Relaxed surfaces of Zn2BeO3 (Cmc21)

Miller indices refer to the conventional cell with roughly a = 9.2 Å, b = 5.3 Å, c = 4.8 Å. A slab's termination, or an adsorbate's site, needn't be the most stable one. Unless it was free, the lattice is the bulk crystal's, which may come from another functional.

A (010) slab (8 Be, 24 O and 16 Zn atoms), relaxed in r2SCAN+rVV10:
48
Lattice="4.8504 0 0 0 9.1778 0 0 0 23.2372" pbc="T T F"
O 3.236 0 7.088
O 2.876 3.249 7.335
O 2.876 5.928 7.335
Be 4.662 0 7.539
Zn 4.717 3.095 7.53
Zn 4.717 6.083 7.53
Zn 2.436 1.494 7.937
Zn 2.436 7.684 7.937
O 0.482 1.337 8.01
O 0.482 7.841 8.01
Be 2.441 4.589 8.086
O 0.77 4.589 8.332
O 3.221 4.589 9.638
O 2.902 1.349 9.946
Be 0.01 4.589 9.854
O 2.902 7.829 9.946
Zn 0.015 1.467 9.977
Zn 0.015 7.71 9.977
O 0.485 3.242 10.644
O 0.485 5.936 10.644
Zn 2.464 3.114 10.66
Zn 2.464 6.064 10.66
Be 2.456 0 10.76
O 0.798 0 10.99
O 3.223 0 12.248
Be 0.031 0 12.478
Zn 0.039 3.114 12.578
O 2.911 3.242 12.593
O 2.911 5.936 12.593
Zn 0.039 6.064 12.578
O 0.477 1.349 13.291
Zn 2.441 1.467 13.26
Zn 2.441 7.71 13.26
O 0.477 7.829 13.291
Be 2.435 4.589 13.383
O 0.796 4.589 13.6
O 3.196 4.589 14.906
O 2.907 1.337 15.227
Be 0.016 4.589 15.152
O 2.907 7.841 15.227
Zn 0.011 1.494 15.3
Zn 0.011 7.684 15.3
Be 2.237 0 15.698
Zn 2.292 3.095 15.707
Zn 2.292 6.083 15.707
O 0.451 3.249 15.902
O 0.451 5.928 15.902
O 0.811 0 16.15

A (100) slab (6 Be, 18 O and 12 Zn atoms), relaxed in r2SCAN+rVV10 with the first 12 atoms held:
36
Lattice="4.8504 0 0 0 5.2909 0 0 0 26.3587" pbc="T T F"
Be 2.419 1.82 11.559
O 0.759 2.003 11.559
O 3.184 3.288 11.559
Be 4.844 3.471 11.559
O 2.877 0.985 12.907
O 0.452 4.306 12.907
Zn 0.009 0.93 13.026
Zn 2.434 4.36 13.026
Zn 2.434 1.715 14.681
Zn 0.009 3.576 14.681
O 0.452 1.66 14.8
O 2.877 3.631 14.8
O 3.247 0.593 7.084
O 0.822 4.698 7.084
Be 4.756 0.612 7.302
Be 2.331 4.679 7.302
O 0.459 1.671 8.338
O 2.884 3.62 8.338
Zn 2.427 1.742 8.387
Zn 0.002 3.549 8.387
Zn 4.844 0.921 10.123
Zn 2.418 4.37 10.123
O 2.868 0.993 10.206
O 0.443 4.298 10.206
O 3.184 0.647 16.143
Be 4.844 0.818 16.135
Be 2.419 4.473 16.135
O 0.759 4.644 16.143
O 0.459 1.652 17.492
O 2.884 3.639 17.492
Zn 2.43 1.739 17.626
Zn 0.005 3.551 17.626
Zn 4.727 0.755 19.124
Zn 2.302 4.536 19.124
O 2.883 1.027 19.376
O 0.458 4.264 19.376

A (310) slab (8 Be, 24 O and 16 Zn atoms), relaxed in r2SCAN+rVV10:
48
Lattice="4.8504 0 0 0 9.1676 0 0 0 23.1862" pbc="T T F"
O 0.435 0.773 6.971
Zn 2.265 0.799 7.333
O 0.453 6.683 7.336
O 0.834 4.049 7.434
Zn 2.306 6.728 7.475
Be 2.316 3.889 7.621
Zn 0.027 2.399 7.903
O 2.917 2.487 7.962
O 3.212 5.122 7.995
Be 0.041 5.301 8.023
Zn 0.009 8.401 8.035
O 2.891 8.399 8.244
O 0.472 5.362 9.684
O 0.467 2.125 9.902
Zn 2.431 2.22 9.908
Zn 2.438 5.345 9.87
Be 2.421 8.465 9.871
O 0.778 8.627 9.924
O 3.204 0.563 10.572
Be 0.018 0.732 10.63
O 2.895 7.079 10.611
Zn 0.026 6.984 10.657
Zn 0.036 3.817 10.784
O 2.904 3.803 10.953
O 0.478 0.791 12.233
Zn 2.461 0.777 12.402
Zn 2.452 6.778 12.529
Be 2.444 3.862 12.556
O 0.779 4.031 12.614
O 0.47 6.682 12.576
Zn 0.006 2.374 13.278
O 2.892 2.469 13.284
O 3.203 5.135 13.262
Be 4.847 5.296 13.315
Zn 0.013 8.417 13.316
O 2.897 8.399 13.503
O 0.466 5.363 14.942
O 0.492 2.107 15.224
Zn 2.434 5.361 15.151
Be 2.466 8.46 15.163
O 0.787 8.64 15.191
Zn 2.453 2.195 15.283
Be 4.741 0.705 15.565
Zn 4.731 7.034 15.711
O 3.259 0.545 15.753
Zn 4.69 3.795 15.853
O 2.878 7.079 15.85
O 2.861 3.821 16.215

A (110) slab (6 Be, 18 O and 12 Zn atoms), relaxed in r2SCAN+rVV10:
36
Lattice="4.8504 0 0 0 5.2968 0 0 0 26.5784" pbc="T T F"
O 3.251 2.993 7.087
O 0.465 4.662 7.199
Zn 2.323 4.594 7.297
Be 4.695 3.279 7.458
Zn 2.45 2.196 8.647
O 0.489 2.339 8.56
Zn 0.009 0.449 8.731
O 2.892 0.321 8.877
Zn 0.018 3.195 10.298
O 2.889 3.299 10.256
Be 2.426 4.884 10.286
O 0.769 4.999 10.427
O 3.198 0.328 11.547
Be 0.008 0.419 11.703
O 0.466 2 11.782
Zn 2.445 2.128 11.767
O 0.465 4.954 13.095
Zn 2.443 4.88 13.198
Zn 0.018 3.06 13.38
O 2.89 2.986 13.483
Zn 0.02 0.514 14.811
O 2.891 0.642 14.796
Be 2.433 2.224 14.875
O 0.772 2.314 15.031
O 3.194 2.941 16.151
Be 0.001 3.056 16.292
O 0.464 4.641 16.323
Zn 2.443 4.745 16.28
O 0.466 2.322 17.701
Zn 2.434 2.193 17.847
Zn 0.025 0.447 17.931
O 2.914 0.304 18.019
Be 2.27 4.66 19.121
Zn 4.748 3.346 19.282
O 2.89 3.277 19.38
O 0.825 4.947 19.491

A (100) slab (6 Be, 18 O and 12 Zn atoms), relaxed in r2SCAN+rVV10:
36
Lattice="4.8504 0 0 0 5.2909 0 0 0 26.0519" pbc="T T F"
O 0.455 1.652 7.069
O 2.88 3.638 7.069
Zn 2.326 1.832 7.164
Zn 4.751 3.459 7.164
O 3.189 0.646 8.429
Be 0.002 0.827 8.387
Be 2.428 4.464 8.387
O 0.764 4.645 8.429
O 0.465 1.659 9.784
O 2.89 3.632 9.784
Zn 2.45 1.711 9.929
Zn 0.024 3.58 9.929
Zn 0.029 0.934 11.557
Zn 2.454 4.357 11.557
O 2.899 0.98 11.685
O 0.473 4.311 11.685
Be 2.439 1.82 13.026
O 0.78 2.005 13.026
O 3.205 3.286 13.026
Be 0.014 3.471 13.026
O 2.899 0.98 14.367
O 0.473 4.311 14.367
Zn 0.029 0.934 14.495
Zn 2.454 4.357 14.495
Zn 2.45 1.711 16.123
Zn 0.024 3.58 16.123
O 0.465 1.659 16.267
O 2.89 3.632 16.267
O 3.189 0.646 17.623
O 0.764 4.645 17.623
Be 0.002 0.827 17.665
Be 2.428 4.464 17.665
Zn 2.326 1.832 18.888
Zn 4.751 3.459 18.888
O 0.455 1.652 18.983
O 2.88 3.638 18.983

A (100) slab (10 Be, 30 O and 20 Zn atoms), relaxed in r2SCAN+rVV10 with the first 24 atoms held:
60
Lattice="4.8504 0 0 0 5.2909 0 0 0 35.5364" pbc="T T F"
Zn 2.434 1.715 14.681
Zn 0.009 3.576 14.681
O 0.452 1.66 14.8
O 2.877 3.631 14.8
O 3.184 0.642 16.148
Be 4.844 0.825 16.148
Be 2.419 4.466 16.148
O 0.759 4.649 16.148
O 0.452 1.66 17.496
O 2.877 3.631 17.496
Zn 2.434 1.715 17.615
Zn 0.009 3.576 17.615
Zn 0.009 0.93 19.27
Zn 2.434 4.36 19.27
O 2.877 0.985 19.389
O 0.452 4.306 19.389
Be 2.419 1.82 20.737
O 0.759 2.003 20.737
O 3.184 3.288 20.737
Be 4.844 3.471 20.737
O 2.877 0.985 22.085
O 0.452 4.306 22.085
Zn 0.009 0.93 22.204
Zn 2.434 4.36 22.204
O 3.252 0.592 7.086
O 0.827 4.699 7.086
Be 4.761 0.612 7.307
Be 2.335 4.679 7.307
O 0.463 1.671 8.343
O 2.888 3.62 8.343
Zn 2.431 1.742 8.389
Zn 0.006 3.549 8.389
Zn 4.848 0.923 10.13
Zn 2.423 4.368 10.13
O 2.871 0.991 10.207
O 0.446 4.3 10.207
Be 2.419 1.818 11.558
O 0.76 2.006 11.569
O 3.185 3.285 11.569
Be 4.845 3.473 11.558
O 2.877 0.984 12.908
O 0.452 4.307 12.908
Zn 0.007 0.93 13.03
Zn 2.433 4.361 13.03
Zn 2.435 1.716 23.856
Zn 0.01 3.575 23.856
O 0.455 1.661 23.973
O 2.881 3.63 23.973
O 3.187 0.646 25.315
Be 4.846 0.818 25.307
Be 2.421 4.473 25.307
O 0.762 4.645 25.315
O 0.461 1.653 26.663
O 2.887 3.638 26.663
Zn 2.432 1.738 26.796
Zn 0.007 3.553 26.796
Zn 4.729 0.757 28.295
Zn 2.304 4.534 28.295
O 2.884 1.026 28.548
O 0.459 4.265 28.548

A (010) slab (12 Be, 36 O and 24 Zn atoms), relaxed in r2SCAN+rVV10 with the first 24 atoms held:
72
Lattice="4.8504 0 0 0 9.1778 0 0 0 28.5281" pbc="T T F"
O 3.184 0 12.261
Be 4.844 0 12.444
Zn 0.009 3.122 12.549
Zn 0.009 6.056 12.549
O 2.877 3.241 12.604
O 2.877 5.937 12.604
O 0.452 1.348 13.279
Zn 2.434 1.467 13.334
Zn 2.434 7.711 13.334
O 0.452 7.83 13.279
Be 2.419 4.589 13.439
O 0.759 4.589 13.622
O 3.184 4.589 14.906
Be 4.844 4.589 15.089
O 2.877 1.348 15.249
Zn 0.009 1.467 15.195
Zn 0.009 7.711 15.195
O 2.877 7.83 15.249
O 0.452 3.241 15.924
O 0.452 5.937 15.924
Zn 2.434 3.122 15.979
Zn 2.434 6.056 15.979
Be 2.419 0 16.084
O 0.759 0 16.267
O 3.203 0 7.09
O 2.845 3.249 7.336
O 2.845 5.929 7.336
Be 4.631 0 7.532
Zn 4.687 3.095 7.52
Zn 4.687 6.083 7.52
Zn 2.406 1.494 7.943
Zn 2.406 7.684 7.943
O 0.451 1.337 8.004
O 0.451 7.841 8.004
Be 2.41 4.589 8.088
O 0.737 4.589 8.326
O 3.188 4.589 9.641
Be 4.829 4.589 9.843
O 2.869 1.348 9.952
Zn 4.832 1.469 9.964
Zn 4.832 7.709 9.964
O 2.869 7.829 9.952
O 0.458 3.243 10.635
O 0.458 5.935 10.635
Zn 2.441 3.113 10.678
Zn 2.441 6.065 10.678
Be 2.425 0 10.776
O 0.759 0 10.981
O 3.185 0 17.547
Be 0 0 17.752
Zn 0.015 3.113 17.851
O 2.883 3.243 17.893
O 2.883 5.935 17.893
Zn 0.015 6.065 17.851
O 0.444 1.348 18.576
Zn 2.406 1.469 18.564
Zn 2.406 7.709 18.564
O 0.444 7.829 18.576
Be 2.403 4.589 18.685
O 0.763 4.589 18.887
O 3.162 4.589 20.202
Be 4.835 4.589 20.44
O 2.877 1.337 20.524
O 2.877 7.841 20.524
Zn 4.831 1.494 20.585
Zn 4.831 7.684 20.585
Be 2.206 0 20.997
Zn 2.262 3.095 21.008
Zn 2.262 6.083 21.008
O 0.419 3.249 21.192
O 0.419 5.929 21.192
O 0.778 0 21.438

A (310) slab (12 Be, 36 O and 24 Zn atoms), relaxed in r2SCAN+rVV10 with the first 24 atoms held:
72
Lattice="4.8504 0 0 0 9.1676 0 0 0 28.483" pbc="T T F"
O 0.452 0.769 12.267
Zn 2.434 0.757 12.397
Be 2.419 3.873 12.504
Zn 2.434 6.806 12.506
O 0.759 4.031 12.596
O 0.452 6.699 12.581
O 3.184 5.143 13.239
Zn 0.009 2.368 13.329
O 2.877 2.475 13.253
Be 4.844 5.302 13.33
Zn 0.009 8.417 13.437
O 2.877 8.405 13.568
O 0.452 5.35 14.915
Zn 2.434 5.338 15.046
O 0.452 2.112 15.23
Zn 2.434 2.219 15.154
Be 2.419 8.453 15.153
O 0.759 8.612 15.244
O 3.184 0.556 15.887
O 2.877 7.056 15.902
Be 4.844 0.714 15.979
Zn 0.009 6.949 15.977
Zn 0.009 3.83 16.086
O 2.877 3.818 16.216
O 0.42 0.776 6.976
Zn 2.25 0.803 7.328
O 0.438 6.688 7.333
O 0.818 4.049 7.443
Zn 2.291 6.735 7.467
Be 2.301 3.891 7.622
Zn 0.013 2.397 7.917
O 2.902 2.489 7.965
O 3.196 5.128 7.987
Be 0.025 5.307 8.025
Zn 4.846 8.404 8.045
O 2.876 8.404 8.245
O 0.45 5.373 9.683
O 0.45 2.119 9.918
Zn 2.413 2.214 9.907
Zn 2.416 5.357 9.855
Be 2.404 8.47 9.869
O 0.764 8.631 9.93
O 3.187 0.56 10.583
O 2.882 7.086 10.607
Be 0.005 0.726 10.66
Zn 0.016 6.992 10.676
Zn 0.018 3.819 10.78
O 2.885 3.811 10.929
O 0.46 0.776 17.554
Zn 2.444 0.769 17.703
Be 2.43 3.861 17.823
Zn 2.441 6.763 17.807
O 0.762 4.027 17.9
O 0.457 6.669 17.876
Zn 4.838 2.373 18.576
O 2.875 2.469 18.565
O 3.189 5.124 18.553
Be 4.829 5.285 18.614
Zn 4.842 8.398 18.628
O 2.875 8.382 18.8
O 0.451 5.351 20.238
Zn 2.421 5.351 20.438
O 0.477 2.098 20.518
Be 2.45 8.447 20.458
O 0.771 8.627 20.496
Zn 2.438 2.19 20.566
Be 4.726 0.696 20.861
O 3.243 0.538 21.04
Zn 4.716 7.019 21.017
Zn 4.675 3.785 21.155
O 2.863 7.067 21.15
O 2.845 3.811 21.507

A (110) slab (10 Be, 30 O and 20 Zn atoms), relaxed in r2SCAN+rVV10 with the first 24 atoms held:
60
Lattice="4.8504 0 0 0 5.2968 0 0 0 35.746" pbc="T T F"
Zn 0.009 3.057 13.363
O 2.877 2.981 13.47
Zn 0.009 0.515 14.828
O 2.877 0.646 14.816
Be 2.419 2.23 14.866
O 0.759 2.322 15.025
O 3.184 2.963 16.138
Be 4.844 3.055 16.296
O 0.452 4.639 16.346
Zn 2.434 4.77 16.334
O 0.452 2.304 17.693
Zn 2.434 2.228 17.8
Zn 0.009 0.403 17.946
O 2.877 0.327 18.053
Zn 0.009 3.157 19.412
O 2.877 3.288 19.4
Be 2.419 4.873 19.45
O 0.759 4.964 19.608
O 3.184 0.309 20.721
Be 4.844 0.4 20.88
O 0.452 1.985 20.93
Zn 2.434 2.116 20.918
O 0.452 4.946 22.276
Zn 2.434 4.871 22.383
O 3.24 2.986 7.084
O 0.455 4.656 7.204
Zn 2.313 4.587 7.302
Be 4.684 3.271 7.455
Zn 2.439 2.189 8.642
O 0.478 2.33 8.556
Zn 4.849 0.441 8.737
O 2.881 0.314 8.883
Zn 0.006 3.186 10.293
O 2.878 3.29 10.252
Be 2.416 4.874 10.292
O 0.757 4.989 10.434
O 3.185 0.317 11.556
Be 4.845 0.411 11.709
O 0.454 1.991 11.775
Zn 2.433 2.118 11.76
O 0.453 4.956 13.108
Zn 2.434 4.881 13.218
Zn 0.009 3.047 22.528
O 2.878 2.972 22.637
Zn 0.008 0.512 23.986
O 2.88 0.639 23.971
Be 2.42 2.22 24.037
O 0.76 2.314 24.19
O 3.183 2.939 25.312
Be 4.841 3.053 25.454
O 0.453 4.637 25.494
Zn 2.431 4.741 25.453
O 0.455 2.317 26.863
Zn 2.424 2.19 27.009
Zn 0.013 0.442 27.104
O 2.903 0.301 27.19
Be 2.259 4.656 28.291
Zn 4.738 3.341 28.444
O 2.88 3.272 28.542
O 0.815 4.941 28.662
